Relaxed structures from a DFT study of the aqueous cleavage of the Si-N bond of Si(NH2)2F-N(SiH3)2 (a cluster model of silicon nitride) by water; 3 further explicit waters

They can include metastable forms and fragments. Learned potentials proposed many of the starting structures.

The reactants' complex (1 F, 18 H, 3 N, 4 O and 3 Si atoms, singlet), relaxed in B3LYP-D4 in a continuum of water:
29
pbc="F F F"
N 0.166 1.235 0.845
Si -0.676 -0.245 1.009
N -1.326 -0.638 -0.516
F -1.812 0.085 2.13
N 0.134 -1.615 1.662
Si 1.529 -2.303 0.861
Si -0.423 -2.375 3.137
O 2.468 1.31 -1.213
O -1.475 3 -0.659
O -0.899 2.339 -3.255
O 0.529 0.037 -2.685
H 0.971 1.255 0.207
H 0.418 1.711 1.712
H -1.695 -1.578 -0.656
H -1.927 0.044 -0.98
H 1.899 -1.42 -0.267
H 1.232 -3.661 0.342
H 2.671 -2.406 1.803
H -1.832 -2.82 3.022
H -0.301 -1.47 4.305
H 0.444 -3.561 3.354
H 3.1 0.641 -0.911
H 1.827 0.812 -1.78
H -1.238 3.909 -0.424
H -0.9 2.425 -0.087
H -1.746 2.177 -3.696
H -1.137 2.614 -2.333
H 0.016 0.83 -2.972
H -0.018 -0.332 -1.955

The products' complex (1 F, 18 H, 3 N, 4 O and 3 Si atoms, singlet), relaxed in B3LYP-D4 in a continuum of water:
29
pbc="F F F"
N -0.218 -2.328 -1.859
Si -1.023 -1.493 -0.255
N -2.019 -0.516 -1.298
F -1.69 -0.791 1.154
N 0.896 0.834 2.326
Si -0.411 1.981 2.143
Si 2.584 1.219 2.123
O 1.877 0.541 -1.795
O -1.456 -3.05 0.191
O 0.528 -0.988 0.113
O -0.616 1.726 -2.311
H 0.516 -2.991 -1.595
H -0.895 -2.852 -2.422
H -2.297 -0.89 -2.205
H -2.828 -0.079 -0.857
H -1.538 1.567 3.007
H -0.846 2.069 0.73
H 0.04 3.339 2.551
H 3.327 0.023 1.658
H 3.216 1.702 3.379
H 2.657 2.292 1.104
H -0.87 1.766 -3.245
H 1.081 1.046 -2.073
H 0.221 -1.639 -2.477
H 0.708 0.114 3.03
H -1.932 -3.096 1.032
H 0.596 -0.4 0.9
H -1.12 0.948 -1.943
H 1.513 -0.056 -1.106

An intermediate (1 F, 18 H, 3 N, 4 O and 3 Si atoms, singlet), relaxed in B3LYP-D4 in a continuum of water:
29
pbc="F F F"
N 1.034 -1.283 0.386
Si -0.252 0.2 0.513
N -1.494 1.719 0.743
F 0.398 0.568 2.071
N 0.976 1.322 -0.264
Si 2.159 2.087 0.728
Si 0.872 1.615 -1.961
O -1.804 -3.407 0.481
O -0.923 -0.201 -1.038
O -1.421 -0.864 1.294
O -0.655 -2.796 -2.031
H 1.836 -1.136 1.005
H 0.624 -2.186 0.637
H -1.655 2.218 -0.136
H -1.123 2.406 1.406
H 3.076 2.889 -0.129
H 1.593 3.037 1.725
H 3.022 1.127 1.469
H 1.928 2.601 -2.332
H -0.415 2.225 -2.395
H 1.123 0.419 -2.811
H -0.652 -1.837 -1.812
H -1.028 -3.184 -1.21
H 1.408 -1.38 -0.561
H -1.295 -3.968 1.084
H -1.884 -0.309 -1.032
H -1.37 -0.835 2.259
H -2.411 1.43 1.096
H -1.668 -2.478 0.814

An intermediate (1 F, 18 H, 3 N, 4 O and 3 Si atoms, singlet), relaxed in B3LYP-D4 in a continuum of water:
29
pbc="F F F"
N -0.796 -1.43 -0.592
Si 0.338 -0.508 0.348
N -0.22 0.766 1.39
F 0.402 -1.653 1.589
N 2.036 -0.56 -0.067
Si 2.971 0.863 -0.415
Si 2.865 -2.087 0.047
O -3.392 -0.316 -0.325
O -2.884 0.54 2.266
O -2.277 1.956 -1.293
O 0.142 0.946 -1.164
H -0.774 -1.336 -1.606
H -0.854 -2.418 -0.348
H 0.161 0.709 2.334
H -0.129 1.726 1.063
H 2.49 2.032 0.358
H 2.981 1.22 -1.857
H 4.379 0.591 -0.021
H 1.966 -3.196 -0.353
H 3.389 -2.372 1.408
H 4.026 -2.065 -0.881
H -3.403 -0.033 0.618
H -2.515 -0.78 -0.405
H -1.942 0.647 1.952
H -3.188 1.44 2.457
H -2.576 2.149 -2.195
H -2.801 1.16 -1.001
H -0.772 1.369 -1.252
H 0.377 0.638 -2.053

An intermediate (1 F, 18 H, 3 N, 4 O and 3 Si atoms, singlet), relaxed in B3LYP-D4 in a continuum of water:
29
pbc="F F F"
N 1.048 1.077 -0.436
Si -0.215 -0.088 -0.21
N 1.208 -1.439 0.188
F -1.402 1.164 -0.339
N -0.786 -1.024 -1.581
Si -0.137 -0.651 -3.146
Si -2.009 -2.227 -1.319
O -1.22 3.17 1.652
O -0.848 -0.579 1.266
O 0.906 -0.176 3.478
O 1.43 2.249 2.134
H 1.987 0.787 -0.7
H 0.804 1.946 -0.906
H 1.776 -1.19 1.006
H 1.856 -1.579 -0.593
H 1.336 -0.859 -3.179
H -0.763 -1.535 -4.157
H -0.388 0.764 -3.526
H -1.524 -3.299 -0.409
H -2.374 -2.84 -2.618
H -3.23 -1.646 -0.704
H 2.216 2.816 2.151
H -0.299 2.971 1.922
H 1.403 1.85 1.225
H 1.208 0.697 3.149
H -1.647 -0.098 1.53
H 0.252 -0.44 2.8
H 0.799 -2.355 0.392
H -1.384 2.535 0.929

An intermediate (1 F, 18 H, 3 N, 4 O and 3 Si atoms, singlet), relaxed in B3LYP-D4 in a continuum of water:
29
pbc="F F F"
N 0.917 -1.429 0.428
Si 1.388 0.35 -0.128
N 2.228 2.051 -0.658
F 2.702 0.195 0.854
N 0.018 1.125 0.614
Si 0.009 1.431 2.328
Si -1.291 1.633 -0.423
O -1.473 -2.395 -0.547
O 1.308 -0.002 -1.723
O -2.64 -1.196 1.487
O -0.115 -2.016 -2.672
H 0.88 -1.505 1.45
H -0.02 -1.781 0.069
H 3.129 1.902 -1.126
H 2.414 2.663 0.143
H 0.994 2.483 2.696
H -1.34 1.872 2.745
H 0.383 0.198 3.066
H -2.357 2.228 0.413
H -1.84 0.501 -1.203
H -0.819 2.656 -1.394
H -0.694 -1.672 -3.368
H -1.511 -3.346 -0.37
H 1.618 -2.113 0.127
H -2.217 -1.668 0.698
H 0.799 -0.796 -2.07
H -3.389 -1.755 1.737
H 1.649 2.587 -1.311
H -0.73 -2.203 -1.86

An intermediate (1 F, 18 H, 3 N, 4 O and 3 Si atoms, singlet), relaxed in B3LYP-D4 in a continuum of water:
29
pbc="F F F"
N 0.915 -1.832 2.194
Si 0.573 -0.699 0.612
N -0.645 0.309 1.737
F 1.839 0.294 1.215
N 0.288 0.637 -0.81
Si 1.359 2.071 -0.695
Si 0.259 -0.052 -2.462
O -3.19 -0.598 -0.784
O 1.647 -1.621 -0.366
O -0.783 -1.661 0.171
O -2.028 1.704 -0.199
H 0.094 -2.379 2.471
H 1.225 -1.309 3.019
H -1.294 -0.303 2.241
H -1.239 0.967 1.175
H 0.984 2.946 -1.837
H 1.092 2.799 0.56
H 2.778 1.699 -0.856
H -0.334 -1.398 -2.504
H 1.638 -0.058 -3
H -0.564 0.867 -3.286
H -2.108 2.618 -0.505
H -2.895 0.346 -0.642
H 1.655 -2.507 1.984
H 2.56 -1.306 -0.358
H -2.404 -1.09 -0.463
H -0.55 -2.399 -0.409
H -0.154 0.868 2.44
H -0.716 1.088 -0.644

An intermediate (1 F, 18 H, 3 N, 4 O and 3 Si atoms, singlet), relaxed in B3LYP-D4 in a continuum of water:
29
pbc="F F F"
N 0.856 -1.838 2.245
Si 0.517 -0.693 0.674
N -0.634 0.362 1.592
F 1.84 0.301 1.173
N 0.349 0.568 -0.983
Si 1.199 2.134 -0.763
Si 0.737 -0.295 -2.512
O -3.046 -0.477 -0.957
O 1.614 -1.654 -0.286
O -0.812 -1.669 0.136
O -2.226 2.006 0.144
H -0.012 -2.215 2.635
H 1.324 -1.326 2.999
H -1.372 -0.178 2.045
H -1.63 1.447 0.753
H 0.742 3.03 -1.856
H 0.855 2.75 0.529
H 2.648 1.907 -0.92
H 0.065 -1.602 -2.587
H 2.199 -0.366 -2.69
H 0.19 0.561 -3.599
H -2.824 2.487 0.735
H -2.931 0.439 -0.627
H 1.451 -2.639 2.014
H 2.536 -1.382 -0.194
H -2.266 -0.948 -0.577
H -0.538 -2.408 -0.424
H -0.177 0.907 2.324
H -0.653 0.792 -1.025

A reactant or product on its own (1 F, 10 H, 3 N and 3 Si atoms, singlet), relaxed in B3LYP-D4 in a continuum of water:
17
pbc="F F F"
N -1.339 1.796 0.476
Si -0.889 0.515 -0.531
N -0.374 1.101 -2.033
F -2.151 -0.463 -0.886
N 0.255 -0.498 0.272
Si 1.893 -0.564 -0.332
Si -0.179 -1.486 1.644
H -2.05 2.472 0.205
H -1.213 1.762 1.484
H -0.314 0.521 -2.866
H 0.158 1.963 -2.122
H 2.51 0.783 -0.389
H 2.661 -1.41 0.616
H 1.971 -1.177 -1.681
H 0.676 -1.174 2.817
H -0.023 -2.931 1.339
H -1.594 -1.21 1.988

A reactant or product on its own (1 F, 5 H, 2 N, 1 O and 1 Si atoms, singlet), relaxed in B3LYP-D4 in a continuum of water:
10
pbc="F F F"
N 1.49 0.281 0.118
Si -0.129 -0.206 0.191
N -0.842 -0.137 -1.333
O -1.179 0.602 1.169
F -0.027 -1.698 0.844
H 1.752 1.18 -0.28
H 2.173 -0.041 0.8
H -1.85 -0.112 -1.464
H -0.35 -0.437 -2.171
H -1.038 0.569 2.127

A reactant or product on its own (7 H, 1 N and 2 Si atoms, singlet), relaxed in B3LYP-D4 in a continuum of water:
10
pbc="F F F"
Si 0.939 0.065 -1.258
N -0.004 0.612 0.083
Si -0.938 -0.284 1.228
H 2.367 0.458 -1.127
H 0.448 0.623 -2.547
H 0.842 -1.413 -1.302
H -0.006 1.626 0.224
H -2.369 0.123 1.211
H -0.835 -1.718 0.87
H -0.444 -0.092 2.618
